Relaxed surfaces of W2Ti21O48 (Pmm2)

Miller indices refer to the conventional cell with roughly a = 19.6 Å, b = 6.5 Å, c = 6.0 Å. A slab's termination, or an adsorbate's site, needn't be the most stable one. Unless it was free, the lattice is the bulk crystal's, which may come from another functional.

A (100) slab (48 O, 21 Ti and 2 W atoms), relaxed in r2SCAN+U with the first 47 atoms held:
71
Lattice="5.956 0 0 0 6.499 0 0 0 33.5119" pbc="T T F"
O 1.483 3.249 9.338
O 4.46 3.249 9.335
Ti 1.484 0 10.604
Ti 4.46 0 10.604
O 2.973 1.277 10.604
O 5.948 1.277 10.604
Ti 2.986 3.249 10.604
Ti 5.936 3.249 10.604
O 2.973 5.222 10.604
O 5.948 5.222 10.604
O 1.483 3.249 11.87
O 4.46 3.249 11.873
O 1.486 0 12.577
O 4.457 0 12.575
Ti 1.482 3.249 13.793
Ti 2.984 0 13.882
Ti 5.943 0 13.86
O 2.971 1.991 13.863
O 5.95 1.991 13.853
Ti 4.461 3.249 13.856
O 2.971 4.508 13.863
O 5.95 4.508 13.853
O 1.477 0 15.112
O 4.467 0 15.1
O 1.466 3.249 15.85
O 4.477 3.249 15.863
O 2.969 1.295 17.048
O 2.969 5.204 17.048
Ti 1.484 0 17.113
O 5.953 1.281 17.131
Ti 0.019 3.249 17.051
Ti 2.947 3.249 17.071
O 5.953 5.218 17.131
Ti 4.467 0 17.208
O 1.491 3.249 18.405
O 4.44 3.249 18.446
O 1.66 0 19.02
O 4.289 0 19.028
W 2.918 0 20.359
O 3.005 1.986 20.359
O 5.944 2.002 20.359
Ti 1.526 3.249 20.359
W 4.663 3.249 20.359
O 3.005 4.513 20.359
O 5.944 4.497 20.359
O 1.66 0 21.698
O 4.289 0 21.69
O 1.486 0 6.162
O 4.465 6.497 6.163
O 2.975 2.044 7.212
O 5.95 2.044 7.212
O 2.974 4.453 7.21
O 5.951 4.453 7.211
Ti 0.001 6.497 7.23
Ti 2.978 6.497 7.23
Ti 1.485 3.242 7.504
Ti 4.463 3.255 7.49
O 1.481 0 8.682
O 4.459 6.498 8.684
O 4.422 3.249 22.238
O 1.489 3.251 22.283
Ti 4.457 0.001 23.449
Ti 1.49 -0.001 23.491
O 0.002 1.225 23.732
O 0.001 5.277 23.732
O 2.97 1.226 23.82
Ti 0.04 3.249 23.777
Ti 2.968 3.249 23.785
O 2.97 5.277 23.821
O 4.479 3.251 24.797
O 1.482 3.25 24.857

A (100) slab (48 O, 21 Ti and 2 W atoms), relaxed in r2SCAN+U with the first 22 atoms held:
71
Lattice="5.956 0 0 0 6.499 0 0 0 33.5119" pbc="T T F"
O 1.486 0 6.158
O 4.465 6.497 6.16
O 2.975 2.044 7.209
O 5.95 2.044 7.208
O 2.974 4.453 7.207
O 5.951 4.453 7.208
Ti 0.001 6.497 7.227
Ti 2.978 6.497 7.227
Ti 1.485 3.242 7.501
Ti 4.463 3.255 7.487
O 1.481 0 8.679
O 4.459 6.498 8.68
O 1.483 3.249 9.335
O 4.46 3.249 9.331
Ti 1.484 0 10.601
Ti 4.46 0 10.601
O 2.973 1.277 10.601
O 5.948 1.277 10.601
Ti 2.986 3.249 10.601
Ti 5.936 3.249 10.601
O 2.973 5.222 10.601
O 5.948 5.222 10.601
O 1.483 3.25 11.848
O 4.46 3.25 11.837
O 1.486 0 12.614
O 4.456 0 12.615
O 5.95 1.987 13.85
Ti 1.482 3.248 13.843
Ti 2.973 6.498 13.848
Ti 5.949 6.498 13.833
O 2.97 1.988 13.86
Ti 4.461 3.249 13.94
O 2.971 4.511 13.862
O 5.951 4.512 13.851
O 1.477 0.001 15.128
O 4.467 0 15.125
O 1.466 3.248 15.854
O 4.477 3.249 15.858
Ti 1.476 -0.001 17.064
O 2.973 1.282 17.063
O 5.947 1.269 17.128
Ti 0.031 3.248 17.129
O 2.973 5.217 17.06
O 5.947 5.23 17.128
Ti 4.467 6.498 17.067
Ti 2.938 3.248 17.166
O 1.488 3.251 18.393
O 4.448 3.248 18.463
O 1.643 6.497 19.029
O 4.307 6.497 19.029
W 2.971 6.498 20.23
O 3.005 1.971 20.37
O 5.946 2.005 20.417
O 3.005 4.527 20.372
O 5.946 4.492 20.406
W 4.653 3.249 20.475
Ti 1.509 3.248 20.575
O 1.645 0.001 21.687
O 4.309 0.001 21.695
O 4.423 3.251 22.314
O 1.498 3.248 22.375
Ti 4.457 0 23.43
Ti 1.494 6.498 23.427
O 5.954 1.245 23.738
O 5.953 5.252 23.737
O 2.973 1.241 23.822
O 2.973 5.255 23.818
Ti 0.023 3.248 23.912
Ti 2.972 3.249 23.917
O 4.476 3.249 24.928
O 1.481 3.249 24.967

A (100) slab with H added as an adsorbate (1 H, 48 O, 21 Ti and 2 W atoms, net moment 1 μB), relaxed in r2SCAN+U with the first 22 atoms held:
72
Lattice="5.956 0 0 0 6.499 0 0 0 33.5119" pbc="T T F"
O 1.486 0 6.158
O 4.465 6.497 6.16
O 2.975 2.044 7.209
O 5.95 2.044 7.208
O 2.974 4.453 7.207
O 5.951 4.453 7.208
Ti 0.001 6.497 7.227
Ti 2.978 6.497 7.227
Ti 1.485 3.242 7.501
Ti 4.463 3.255 7.487
O 1.481 0 8.679
O 4.459 6.498 8.68
O 1.483 3.249 9.335
O 4.46 3.249 9.331
Ti 1.484 0 10.601
Ti 4.46 0 10.601
O 2.973 1.277 10.601
O 5.948 1.277 10.601
Ti 2.986 3.249 10.601
Ti 5.936 3.249 10.601
O 2.973 5.222 10.601
O 5.948 5.222 10.601
O 1.484 3.248 11.843
O 4.46 3.249 11.84
O 1.486 6.491 12.616
O 4.456 6.492 12.616
O 5.951 1.979 13.843
Ti 2.973 6.494 13.849
Ti 5.948 6.494 13.837
O 2.976 1.98 13.857
Ti 1.48 3.244 13.865
Ti 4.46 3.244 13.906
O 2.97 4.504 13.86
O 5.947 4.505 13.851
O 1.476 6.496 15.13
O 4.467 6.488 15.13
O 1.466 3.237 15.847
O 4.478 3.239 15.848
Ti 1.469 0.005 17.066
O 2.976 1.266 17.063
O 5.944 1.256 17.128
Ti 2.957 3.252 17.135
Ti 5.953 3.254 17.136
O 0.003 5.22 17.135
O 2.968 5.207 17.066
Ti 4.46 6.498 17.077
O 1.497 3.22 18.406
O 4.451 3.246 18.412
O 1.635 0.028 19.047
O 4.299 6.468 19.043
W 2.962 6.444 20.24
O 0.01 1.975 20.441
O 3.035 1.957 20.403
Ti 1.407 3.076 20.417
O 0 4.442 20.408
O 2.953 4.539 20.422
W 4.569 3.302 20.479
O 1.651 0.048 21.741
O 4.319 6.489 21.721
O 1.511 3.194 22.425
O 4.445 3.225 22.443
Ti 4.469 6.469 23.44
Ti 1.508 6.494 23.467
O 0.003 1.209 23.833
Ti 0.092 3.238 23.779
Ti 2.915 3.235 23.78
O 0.009 5.217 23.763
O 2.983 5.225 23.843
O 3.004 1.217 23.91
O 1.485 3.23 24.932
O 4.486 3.24 25.057
H 4.489 2.533 25.709

A (100) slab with H added as an adsorbate (1 H, 48 O, 21 Ti and 2 W atoms, net moment 1 μB), relaxed in r2SCAN+U with the first 21 atoms held:
72
Lattice="5.956 0 0 0 6.499 0 0 0 33.5119" pbc="T T F"
O 1.482 3.25 6.158
O 4.479 3.251 6.218
O 2.97 1.226 7.196
Ti 0.04 3.249 7.238
Ti 2.968 3.249 7.23
O 2.97 5.277 7.194
O 0.002 1.225 7.283
O 0.001 5.277 7.283
Ti 1.49 -0.001 7.524
Ti 4.457 0.001 7.567
O 1.489 3.251 8.733
O 4.422 3.249 8.777
O 1.66 0 9.317
O 4.289 0 9.326
W 2.918 0 10.656
O 3.005 1.986 10.656
O 5.944 2.002 10.656
Ti 1.526 3.249 10.656
W 4.663 3.249 10.656
O 3.005 4.513 10.656
O 5.944 4.497 10.656
O 1.643 0.001 11.964
O 4.255 6.494 11.979
O 1.472 3.244 12.638
O 4.419 3.245 12.592
Ti 4.441 6.487 13.847
O 5.927 1.265 13.887
Ti 2.927 3.24 13.932
O 5.931 5.219 13.883
Ti 1.46 6.492 13.897
O 2.941 1.279 13.961
Ti 5.954 3.239 13.952
O 2.943 5.209 13.96
O 1.446 3.244 15.168
O 4.452 3.24 15.151
O 1.461 6.487 15.91
O 4.432 6.488 15.924
O 5.93 1.97 17.142
Ti 4.449 3.229 17.136
O 5.922 4.505 17.137
Ti 2.964 6.471 17.139
O 2.949 1.976 17.159
Ti 1.467 3.222 17.193
O 2.945 4.498 17.169
Ti 0.01 6.471 17.189
O 1.449 6.484 18.466
O 4.436 6.487 18.476
O 1.396 3.236 19.116
O 4.489 3.234 19.101
Ti 5.904 3.234 20.31
Ti 2.949 3.234 20.402
Ti 4.423 6.486 20.384
O 2.941 1.246 20.48
O 5.917 1.258 20.465
O 2.946 5.22 20.477
O 5.913 5.208 20.484
Ti 1.453 6.483 20.542
O 1.409 3.228 21.762
O 4.478 3.221 21.771
O 4.435 0.007 22.483
O 1.443 6.483 22.5
Ti 1.449 3.248 23.522
Ti 4.437 3.229 23.539
O 2.948 4.472 23.847
Ti 3.026 6.485 23.805
Ti 5.847 6.485 23.785
O 2.932 2.009 23.895
O 5.927 2.012 23.915
O 5.918 4.476 23.881
O 4.427 6.492 24.97
O 1.456 6.45 25.082
H 1.445 0.417 25.92

A (100) slab with H added as an adsorbate (1 H, 48 O, 21 Ti and 2 W atoms, net moment 1 μB), relaxed in r2SCAN+U with the first 22 atoms held:
72
Lattice="5.956 0 0 0 6.499 0 0 0 33.5119" pbc="T T F"
O 1.486 0 6.158
O 4.465 6.497 6.16
O 2.975 2.044 7.209
O 5.95 2.044 7.208
O 2.974 4.453 7.207
O 5.951 4.453 7.208
Ti 0.001 6.497 7.227
Ti 2.978 6.497 7.227
Ti 1.485 3.242 7.501
Ti 4.463 3.255 7.487
O 1.481 0 8.679
O 4.459 6.498 8.68
O 1.483 3.249 9.335
O 4.46 3.249 9.331
Ti 1.484 0 10.601
Ti 4.46 0 10.601
O 2.973 1.277 10.601
O 5.948 1.277 10.601
Ti 2.986 3.249 10.601
Ti 5.936 3.249 10.601
O 2.973 5.222 10.601
O 5.948 5.222 10.601
O 4.46 3.249 11.836
O 1.483 3.25 11.847
O 1.486 0 12.616
O 4.456 6.498 12.617
Ti 2.97 0.003 13.849
Ti 5.948 0.003 13.836
O 5.954 1.986 13.845
Ti 1.48 3.252 13.846
O 2.972 1.987 13.863
Ti 4.46 3.25 13.935
O 2.969 4.512 13.859
O 5.947 4.512 13.853
O 4.466 0.006 15.13
O 1.476 6.495 15.131
O 1.465 3.247 15.852
O 4.478 3.243 15.851
Ti 1.462 0.009 17.069
Ti 4.452 0.003 17.07
O 2.963 1.274 17.075
O 5.949 1.263 17.142
Ti 0.016 3.262 17.136
O 2.981 5.217 17.065
O 5.942 5.229 17.126
Ti 2.927 3.26 17.153
O 4.448 3.233 18.422
O 1.491 3.269 18.404
O 1.636 6.457 19.042
O 4.302 6.497 19.052
W 2.959 0.019 20.236
O 2.95 1.94 20.389
O 0.017 2.019 20.446
W 4.579 3.122 20.416
O 3.03 4.526 20.434
O 5.951 4.485 20.454
Ti 1.421 3.425 20.561
O 1.625 6.473 21.726
O 4.289 0.027 21.764
O 4.422 3.193 22.436
O 1.498 3.264 22.463
Ti 1.47 6.468 23.447
Ti 4.431 0.002 23.479
O 5.949 1.228 23.832
Ti 3.006 3.243 23.795
Ti 5.857 3.246 23.804
O 5.925 5.229 23.785
O 2.933 1.219 23.91
O 2.947 5.224 23.869
O 4.454 3.23 24.939
O 1.453 3.244 25.085
H 1.453 2.542 25.742

A (100) slab with H added as an adsorbate (1 H, 48 O, 21 Ti and 2 W atoms, net moment 1 μB), relaxed in r2SCAN+U with the first 22 atoms held:
72
Lattice="5.956 0 0 0 6.499 0 0 0 33.5119" pbc="T T F"
O 1.486 0 6.158
O 4.465 6.497 6.16
O 2.975 2.044 7.209
O 5.95 2.044 7.208
O 2.974 4.453 7.207
O 5.951 4.453 7.208
Ti 0.001 6.497 7.227
Ti 2.978 6.497 7.227
Ti 1.485 3.242 7.501
Ti 4.463 3.255 7.487
O 1.481 0 8.679
O 4.459 6.498 8.68
O 1.483 3.249 9.335
O 4.46 3.249 9.331
Ti 1.484 0 10.601
Ti 4.46 0 10.601
O 2.973 1.277 10.601
O 5.948 1.277 10.601
Ti 2.986 3.249 10.601
Ti 5.936 3.249 10.601
O 2.973 5.222 10.601
O 5.948 5.222 10.601
O 1.485 3.25 11.846
O 4.462 3.249 11.835
O 1.489 0 12.617
O 4.46 6.498 12.618
Ti 2.975 0.001 13.849
Ti 5.951 0 13.837
O 0.002 1.986 13.846
Ti 1.486 3.25 13.845
O 2.976 1.987 13.862
Ti 4.466 3.25 13.934
O 2.972 4.512 13.856
O 5.952 4.512 13.852
O 4.471 0.002 15.131
O 1.481 6.495 15.133
O 1.473 3.251 15.849
O 4.482 3.251 15.848
Ti 1.472 0.02 17.067
Ti 4.462 0.013 17.072
O 0.001 1.267 17.127
O 2.975 1.278 17.069
Ti 0.028 3.269 17.149
Ti 2.938 3.269 17.134
O 2.988 5.221 17.071
O 5.953 5.235 17.142
O 4.461 3.227 18.414
O 1.499 3.264 18.4
O 1.646 0.019 19.05
O 4.308 0.003 19.056
W 2.969 6.443 20.242
O 0.055 1.985 20.429
O 3.008 1.972 20.409
W 4.568 3.224 20.413
O 2.976 4.546 20.424
O 5.907 4.452 20.471
Ti 1.404 3.177 20.564
O 1.643 0.03 21.732
O 4.304 0.033 21.758
O 4.44 3.175 22.445
O 1.511 3.236 22.464
Ti 4.45 0.006 23.476
Ti 1.488 6.472 23.453
Ti 3.022 3.24 23.8
Ti 5.868 3.241 23.808
O 5.941 5.222 23.768
O 0.012 1.218 23.854
O 2.951 1.212 23.929
O 2.966 5.218 23.857
O 4.468 3.227 24.945
O 1.467 3.246 25.089
H 1.474 2.542 25.744

A (100) slab with H added as an adsorbate (1 H, 48 O, 21 Ti and 2 W atoms, net moment 1 μB), relaxed in r2SCAN+U with the first 22 atoms held:
72
Lattice="5.956 0 0 0 6.499 0 0 0 33.5119" pbc="T T F"
O 1.486 0 6.158
O 4.465 6.497 6.16
O 2.975 2.044 7.209
O 5.95 2.044 7.208
O 2.974 4.453 7.207
O 5.951 4.453 7.208
Ti 0.001 6.497 7.227
Ti 2.978 6.497 7.227
Ti 1.485 3.242 7.501
Ti 4.463 3.255 7.487
O 1.481 0 8.679
O 4.459 6.498 8.68
O 1.483 3.249 9.335
O 4.46 3.249 9.331
Ti 1.484 0 10.601
Ti 4.46 0 10.601
O 2.973 1.277 10.601
O 5.948 1.277 10.601
Ti 2.986 3.249 10.601
Ti 5.936 3.249 10.601
O 2.973 5.222 10.601
O 5.948 5.222 10.601
O 1.484 3.25 11.847
O 4.46 3.25 11.837
O 1.486 0.01 12.616
O 4.458 0.009 12.616
Ti 2.97 0.018 13.838
Ti 5.945 0.018 13.828
O 5.95 4.524 13.848
O 2.976 1.994 13.869
O 5.954 1.993 13.855
Ti 1.48 3.263 13.868
Ti 4.46 3.269 13.941
O 2.971 4.524 13.854
O 1.477 0.006 15.127
O 4.466 0.007 15.127
O 1.471 3.273 15.854
O 4.478 3.273 15.854
Ti 1.474 0.026 17.04
Ti 4.467 0.016 17.051
O 2.969 1.296 17.065
O 5.949 1.285 17.126
O 2.977 5.246 17.08
O 5.951 5.256 17.135
Ti 0.022 3.27 17.169
Ti 2.951 3.274 17.161
O 1.495 3.272 18.41
O 4.456 3.258 18.43
O 1.623 0.026 19.05
O 4.31 0.048 19.05
W 2.96 0.054 20.204
O 0.015 4.536 20.449
O 3.024 4.567 20.374
O 2.975 1.953 20.451
O 0.006 2.062 20.49
W 4.58 3.196 20.486
Ti 1.421 3.456 20.562
O 1.665 6.446 21.777
O 4.299 6.46 21.773
O 4.409 3.347 22.444
O 1.544 3.373 22.443
Ti 4.519 0.119 23.446
Ti 1.442 0.133 23.454
O 0.002 1.347 23.682
O 2.984 1.254 23.895
Ti 2.979 3.176 23.861
Ti 0.003 3.398 23.912
O 0.011 5.385 23.883
O 2.98 5.334 24.148
O 1.483 3.291 24.964
O 4.471 3.3 24.962
H 2.992 5.292 25.116

A (100) slab with H added as an adsorbate (1 H, 48 O, 21 Ti and 2 W atoms, net moment 1 μB), relaxed in r2SCAN+U with the first 22 atoms held:
72
Lattice="5.956 0 0 0 6.499 0 0 0 33.5119" pbc="T T F"
O 1.486 0 6.158
O 4.465 6.497 6.16
O 2.975 2.044 7.209
O 5.95 2.044 7.208
O 2.974 4.453 7.207
O 5.951 4.453 7.208
Ti 0.001 6.497 7.227
Ti 2.978 6.497 7.227
Ti 1.485 3.242 7.501
Ti 4.463 3.255 7.487
O 1.481 0 8.679
O 4.459 6.498 8.68
O 1.483 3.249 9.335
O 4.46 3.249 9.331
Ti 1.484 0 10.601
Ti 4.46 0 10.601
O 2.973 1.277 10.601
O 5.948 1.277 10.601
Ti 2.986 3.249 10.601
Ti 5.936 3.249 10.601
O 2.973 5.222 10.601
O 5.948 5.222 10.601
O 1.483 3.251 11.846
O 4.459 3.251 11.837
O 1.487 0.015 12.616
O 4.457 0.016 12.616
Ti 2.964 0.032 13.836
Ti 5.939 0.032 13.825
O 2.972 4.531 13.85
O 5.949 4.532 13.841
O 2.976 2.002 13.869
O 5.955 2 13.852
Ti 1.474 3.277 13.867
Ti 4.454 3.28 13.936
O 1.475 0.012 15.126
O 4.466 0.014 15.125
O 1.466 3.288 15.849
O 4.484 3.288 15.851
Ti 1.465 0.041 17.038
Ti 4.458 0.039 17.048
O 2.968 1.307 17.051
O 5.947 1.298 17.113
Ti 0.008 3.289 17.15
O 2.976 5.256 17.085
O 5.949 5.267 17.147
Ti 2.937 3.289 17.172
O 1.498 3.272 18.4
O 4.448 3.26 18.433
O 1.627 0.083 19.047
O 4.311 0.082 19.049
W 2.962 0.053 20.199
O 0.004 4.534 20.365
O 3.006 4.61 20.369
O 3 2 20.457
W 4.581 3.292 20.488
O 0.049 2.08 20.551
Ti 1.412 3.34 20.554
O 1.663 6.489 21.768
O 4.3 6.493 21.773
O 4.394 3.328 22.42
O 1.537 3.402 22.457
Ti 1.436 0.134 23.447
Ti 4.516 0.149 23.446
O 0.008 1.358 23.697
O 2.969 1.265 23.902
Ti 2.968 3.185 23.851
Ti 0.016 3.406 23.921
O 5.953 5.395 23.865
O 2.973 5.343 24.132
O 4.468 3.314 24.944
O 1.482 3.315 24.979
H 2.979 5.288 25.099

A (100) slab with H added as an adsorbate (1 H, 48 O, 21 Ti and 2 W atoms, net moment 1 μB), relaxed in r2SCAN+U with the first 22 atoms held:
72
Lattice="5.956 0 0 0 6.499 0 0 0 33.5119" pbc="T T F"
O 1.486 0 6.158
O 4.465 6.497 6.16
O 2.975 2.044 7.209
O 5.95 2.044 7.208
O 2.974 4.453 7.207
O 5.951 4.453 7.208
Ti 0.001 6.497 7.227
Ti 2.978 6.497 7.227
Ti 1.485 3.242 7.501
Ti 4.463 3.255 7.487
O 1.481 0 8.679
O 4.459 6.498 8.68
O 1.483 3.249 9.335
O 4.46 3.249 9.331
Ti 1.484 0 10.601
Ti 4.46 0 10.601
O 2.973 1.277 10.601
O 5.948 1.277 10.601
Ti 2.986 3.249 10.601
Ti 5.936 3.249 10.601
O 2.973 5.222 10.601
O 5.948 5.222 10.601
O 4.46 3.25 11.836
O 1.484 3.251 11.845
O 1.487 0.004 12.618
O 4.456 0.004 12.618
Ti 2.967 0.02 13.839
Ti 5.942 0.02 13.827
O 5.95 4.52 13.848
O 2.976 1.989 13.867
O 5.955 1.989 13.85
Ti 1.475 3.266 13.869
Ti 4.455 3.267 13.939
O 2.972 4.519 13.857
O 1.477 0 15.13
O 4.469 0.002 15.128
O 1.466 3.265 15.852
O 4.482 3.265 15.854
Ti 1.476 0.015 17.043
Ti 4.468 0.015 17.049
O 2.97 1.285 17.058
O 5.95 1.275 17.126
O 2.978 5.237 17.086
O 5.95 5.246 17.147
Ti 0.018 3.264 17.159
Ti 2.947 3.261 17.171
O 4.447 3.237 18.434
O 1.501 3.255 18.405
O 1.638 0.049 19.054
O 4.311 0.05 19.053
W 2.97 0.027 20.213
O 5.946 4.51 20.379
O 3.008 4.582 20.402
O 2.995 1.978 20.469
O 0.042 2.058 20.528
W 4.577 3.247 20.487
Ti 1.404 3.337 20.568
O 1.625 6.476 21.76
O 4.338 6.49 21.765
O 4.455 3.301 22.443
O 1.479 3.392 22.46
Ti 1.559 0.079 23.46
Ti 4.4 0.13 23.46
O 0.022 1.231 23.822
O 2.96 1.315 23.809
Ti 0.029 3.146 23.87
Ti 2.994 3.379 23.921
O 3.001 5.362 23.956
O 5.948 5.311 24.098
O 1.481 3.275 24.977
O 4.493 3.274 24.963
H 5.922 5.254 25.065

A (100) slab with H added as an adsorbate (1 H, 48 O, 21 Ti and 2 W atoms, net moment 1 μB), relaxed in r2SCAN+U with the first 21 atoms held:
72
Lattice="5.956 0 0 0 6.499 0 0 0 33.5119" pbc="T T F"
O 1.482 3.25 6.158
O 4.479 3.251 6.218
O 2.97 1.226 7.196
Ti 0.04 3.249 7.238
Ti 2.968 3.249 7.23
O 2.97 5.277 7.194
O 0.002 1.225 7.283
O 0.001 5.277 7.283
Ti 1.49 -0.001 7.524
Ti 4.457 0.001 7.567
O 1.489 3.251 8.733
O 4.422 3.249 8.777
O 1.66 0 9.317
O 4.289 0 9.326
W 2.918 0 10.656
O 3.005 1.986 10.656
O 5.944 2.002 10.656
Ti 1.526 3.249 10.656
W 4.663 3.249 10.656
O 3.005 4.513 10.656
O 5.944 4.497 10.656
O 1.643 0.006 11.964
O 4.252 6.496 11.98
O 1.478 3.258 12.638
O 4.418 3.256 12.593
Ti 4.446 0.002 13.85
Ti 1.464 0.006 13.895
O 5.928 1.281 13.877
Ti 2.929 3.252 13.933
Ti 5.954 3.252 13.95
O 5.933 5.235 13.881
O 2.943 1.295 13.961
O 2.944 5.225 13.971
O 1.442 3.259 15.168
O 4.461 3.258 15.151
O 1.446 0.02 15.91
O 4.454 0.018 15.925
O 2.953 2.001 17.126
Ti 4.431 3.269 17.137
O 2.948 4.535 17.125
Ti 2.936 0.024 17.153
Ti 5.938 0.024 17.173
O 5.932 2.006 17.182
Ti 1.454 3.275 17.189
O 5.927 4.53 17.165
O 1.473 0.014 18.463
O 4.431 0.018 18.475
O 1.528 3.276 19.113
O 4.381 3.276 19.1
Ti 2.969 3.273 20.312
Ti 4.446 0.025 20.384
Ti 5.926 3.273 20.398
Ti 1.462 0.024 20.538
O 2.955 1.299 20.477
O 5.932 1.287 20.46
O 2.961 5.248 20.48
O 5.926 5.261 20.483
O 1.507 3.271 21.761
O 4.401 3.262 21.772
O 1.467 0.028 22.495
O 4.442 0.056 22.48
Ti 1.47 3.297 23.522
Ti 4.438 3.276 23.541
Ti 3.033 0.034 23.796
Ti 5.857 0.033 23.788
O 2.944 2.057 23.923
O 5.94 2.061 23.892
O 2.96 4.521 23.873
O 5.932 4.524 23.855
O 4.447 0.041 24.964
O 1.463 0.01 25.084
H 1.465 0.575 25.86

A (100) slab with H added as an adsorbate (1 H, 48 O, 21 Ti and 2 W atoms, net moment 1 μB), relaxed in r2SCAN+U with the first 21 atoms held:
72
Lattice="5.956 0 0 0 6.499 0 0 0 33.5119" pbc="T T F"
O 1.482 3.25 6.158
O 4.479 3.251 6.218
O 2.97 1.226 7.196
Ti 0.04 3.249 7.238
Ti 2.968 3.249 7.23
O 2.97 5.277 7.194
O 0.002 1.225 7.283
O 0.001 5.277 7.283
Ti 1.49 -0.001 7.524
Ti 4.457 0.001 7.567
O 1.489 3.251 8.733
O 4.422 3.249 8.777
O 1.66 0 9.317
O 4.289 0 9.326
W 2.918 0 10.656
O 3.005 1.986 10.656
O 5.944 2.002 10.656
Ti 1.526 3.249 10.656
W 4.663 3.249 10.656
O 3.005 4.513 10.656
O 5.944 4.497 10.656
O 1.686 0 11.98
O 4.299 6.497 11.959
O 1.498 3.248 12.642
O 4.436 3.247 12.597
Ti 4.483 6.49 13.787
O 0.003 1.271 13.886
Ti 2.953 3.233 13.936
O 0.005 5.223 13.885
O 2.981 1.283 13.97
Ti 0.022 3.234 13.953
O 2.98 5.213 13.97
Ti 1.5 6.483 13.973
O 1.468 3.245 15.173
O 4.486 3.248 15.161
O 1.477 6.497 15.921
O 4.482 6.496 15.932
O 2.976 1.979 17.137
Ti 4.465 3.241 17.144
O 2.974 4.512 17.134
O 0.003 1.984 17.185
Ti 1.489 3.251 17.19
O 0.004 4.508 17.182
Ti 3.022 6.495 17.163
Ti 5.913 6.495 17.189
O 1.499 6.495 18.487
O 4.459 6.491 18.466
O 1.554 3.247 19.124
O 4.406 3.253 19.112
Ti 2.995 3.245 20.316
Ti 0 3.245 20.408
Ti 1.49 6.496 20.368
O 0 1.258 20.482
O 2.984 1.271 20.484
O 0.006 5.234 20.495
O 2.977 5.222 20.497
Ti 4.474 6.496 20.6
O 1.532 3.233 21.784
O 4.428 3.243 21.777
O 1.497 0.029 22.509
O 4.466 0 22.513
Ti 1.497 3.247 23.546
Ti 4.466 3.268 23.542
Ti 0.092 0.005 23.82
Ti 2.9 0.005 23.818
O 2.994 2.03 23.938
O 5.949 2.03 23.915
O 0.005 4.495 23.869
O 2.982 4.495 23.893
O 1.491 0.011 24.995
O 4.475 6.48 25.103
H 4.475 0.544 25.88

A (100) slab (48 O, 21 Ti and 2 W atoms), relaxed in r2SCAN+U with the first 21 atoms held:
71
Lattice="5.956 0 0 0 6.499 0 0 0 33.5119" pbc="T T F"
O 1.482 3.25 6.158
O 4.479 3.251 6.218
O 2.97 1.226 7.196
Ti 0.04 3.249 7.238
Ti 2.968 3.249 7.23
O 2.97 5.277 7.194
O 0.002 1.225 7.283
O 0.001 5.277 7.283
Ti 1.49 -0.001 7.524
Ti 4.457 0.001 7.567
O 1.489 3.251 8.733
O 4.422 3.249 8.777
O 1.66 0 9.317
O 4.289 0 9.326
W 2.918 0 10.656
O 3.005 1.986 10.656
O 5.944 2.002 10.656
Ti 1.526 3.249 10.656
W 4.663 3.249 10.656
O 3.005 4.513 10.656
O 5.944 4.497 10.656
O 1.664 0 11.966
O 4.267 6.498 11.977
O 1.482 3.249 12.644
O 4.431 3.248 12.602
Ti 4.461 6.491 13.846
O 5.942 1.281 13.878
Ti 0.005 3.235 13.924
Ti 2.937 3.235 13.913
O 5.942 5.216 13.878
O 2.958 1.295 13.959
O 2.958 5.203 13.96
Ti 1.479 6.484 13.961
O 1.453 3.249 15.173
O 4.468 3.249 15.161
O 1.464 0 15.888
O 4.454 0.001 15.904
Ti 4.45 3.245 17.082
Ti 1.47 3.25 17.127
O 2.958 1.998 17.16
O 5.939 1.998 17.171
O 2.959 4.5 17.159
O 5.939 4.501 17.169
Ti 2.978 6.497 17.201
Ti 5.926 6.496 17.216
O 1.474 6.498 18.434
O 4.445 6.497 18.44
O 4.449 3.251 19.149
O 1.471 3.251 19.15
Ti 2.965 3.246 20.316
Ti 5.934 3.246 20.32
O 2.961 1.293 20.433
O 5.938 1.293 20.433
O 2.961 5.206 20.438
O 5.937 5.205 20.438
Ti 1.472 6.497 20.558
Ti 4.449 6.496 20.576
O 1.47 3.246 21.694
O 4.449 3.247 21.695
O 1.472 0.006 22.411
O 4.45 0.004 22.413
Ti 1.471 3.249 23.497
Ti 4.448 3.251 23.501
O 2.961 2.036 23.827
O 5.938 2.035 23.827
O 2.961 4.469 23.819
O 5.938 4.469 23.819
Ti 2.959 0.001 23.896
Ti 5.941 0.001 23.897
O 4.449 0 24.948
O 1.472 -0.001 24.954
